Relaxed crystal structures

Cd2GeTe4 (I-4), relaxed in HSE06+D3:
{"group": "I-4", "cell": {"a": 6.065, "c": 11.86}, "sites": [["Ge", "2a", 0, 0, 0], ["Cd", "2b", 0, 0, 0.5], ["Cd", "2c", 0, 0.5, 0.25], ["Te", "8g", 0.2665, 0.1968, 0.1362]]}

CdTe (P63mc), relaxed in HSE06+D3:
{"group": "P6_3mc", "cell": {"a": 4.548, "c": 7.481}, "sites": [["Cd", "2b", "1/3", "2/3", 0], ["Te", "2b", "1/3", "2/3", 0.3736]]}

CdTe (P42/mnm), relaxed in HSE06+D3:
{"group": "P4_2/mnm", "cell": {"a": 7.804, "c": 4.629}, "sites": [["Cd", "4g", 0.3247, 0.6753, 0], ["Te", "4f", 0.3127, 0.3127, 0]]}

Cd7GeTe8 (P3m1), relaxed in HSE06+D3:
{"group": "P3m1", "cell": {"a": 9.12, "c": 7.545}, "sites": [["Ge", "1a", 0, 0, 0.97], ["Cd", "3d", 0.4994, 0.5006, -0.0307], ["Cd", "1b", "1/3", "2/3", 0.469], ["Cd", "3d", 0.8316, 0.1684, 0.4679], ["Te", "1a", 0, 0, 0.356], ["Te", "3d", 0.4995, 0.5005, 0.3401], ["Te", "1b", "1/3", "2/3", 0.8401], ["Te", "3d", 0.8303, 0.1697, 0.8385]]}

CdTe (Pa-3), relaxed in HSE06+D3:
{"group": "Pa-3", "cell": {"a": 7.84}, "sites": [["Cd", "8c", 0.3466, 0.3466, 0.3466], ["Te", "8c", 0.1407, 0.1407, 0.1407]]}

CdTe (Pbam), relaxed in HSE06+D3:
{"group": "Pbam", "cell": {"a": 7.347, "b": 15.774, "c": 4.544}, "sites": [["Cd", "4g", 0.8932, 0.1078, 0], ["Te", "4g", 0.2597, 0.0622, 0], ["Cd", "4h", 0.3733, 0.1482, 0.5], ["Te", "4h", 0.7477, 0.183, 0.5]]}

Cd4GeTe6 (Cc), relaxed in HSE06+D3:
{"group": "Cc", "cell": {"a": 13.586, "b": 7.879, "c": 13.533, "beta": 109.44}, "sites": [["Cd", "4a", 0.186, 0.7088, 0.168], ["Cd", "4a", 0.9758, 0.1013, -0.0059], ["Cd", "4a", 0.8154, 0.569, 0.0061], ["Cd", "4a", 1.0048, 0.6039, 0.813], ["Ge", "4a", 0.752, 0.7359, 0.2477], ["Te", "4a", -0.0042, 0.7467, 0.0004], ["Te", "4a", 0.3719, 0.766, 0.1212], ["Te", "4a", 0.9475, 0.7496, 0.2928], ["Te", "4a", 0.7138, -0.0076, 0.3426], ["Te", "4a", 0.6677, 0.4863, 0.3032], ["Te", "4a", 0.6691, 0.7857, 0.0533]]}

Cd4GeTe2Se4 (Cc), relaxed in HSE06+D3:
{"group": "Cc", "cell": {"a": 13.097, "b": 7.515, "c": 13.058, "beta": 110.09}, "sites": [["Cd", "4a", 0.186, 0.7062, 0.168], ["Cd", "4a", 0.9841, 0.1105, -0.0187], ["Cd", "4a", 0.8061, 0.5676, -0.0061], ["Cd", "4a", 1.0081, 0.5885, 0.8029], ["Ge", "4a", 0.7507, 0.7348, 0.2393], ["Te", "4a", 0.9947, 0.7433, -0.0089], ["Te", "4a", 0.3723, 0.7555, 0.1124], ["Se", "4a", 0.9392, 0.7521, 0.2831], ["Se", "4a", 0.7133, 0.9826, 0.3308], ["Se", "4a", 0.6705, 0.4909, 0.2915], ["Se", "4a", 0.675, 0.7841, 0.0511]]}

CdTe (Pnnm), relaxed in HSE06+D3:
{"group": "Pnnm", "cell": {"a": 7.784, "b": 7.276, "c": 4.56}, "sites": [["Cd", "4g", 0.2706, 0.6028, 0], ["Te", "4g", 0.3865, 0.2405, 0]]}

CdTe (Pbca), relaxed in r2SCAN:
{"group": "Pbca", "cell": {"a": 18.658, "b": 8.063, "c": 7.657}, "sites": [["Cd", "8c", 0.0698, 0.0911, 0.1631], ["Te", "8c", 0.0642, 0.0812, 0.7901], ["Cd", "8c", 0.1874, 0.5866, 0.1668], ["Te", "8c", 0.1894, 0.5831, 0.795]]}

CdTe (Pbca), relaxed in HSE06+D3:
{"group": "Pbca", "cell": {"a": 18.389, "b": 7.902, "c": 7.414}, "sites": [["Cd", "8c", 0.0732, 0.1028, 0.1362], ["Te", "8c", 0.0581, 0.0684, 0.7611], ["Cd", "8c", 0.1832, 0.5962, 0.1465], ["Te", "8c", 0.192, 0.5725, 0.7711]]}
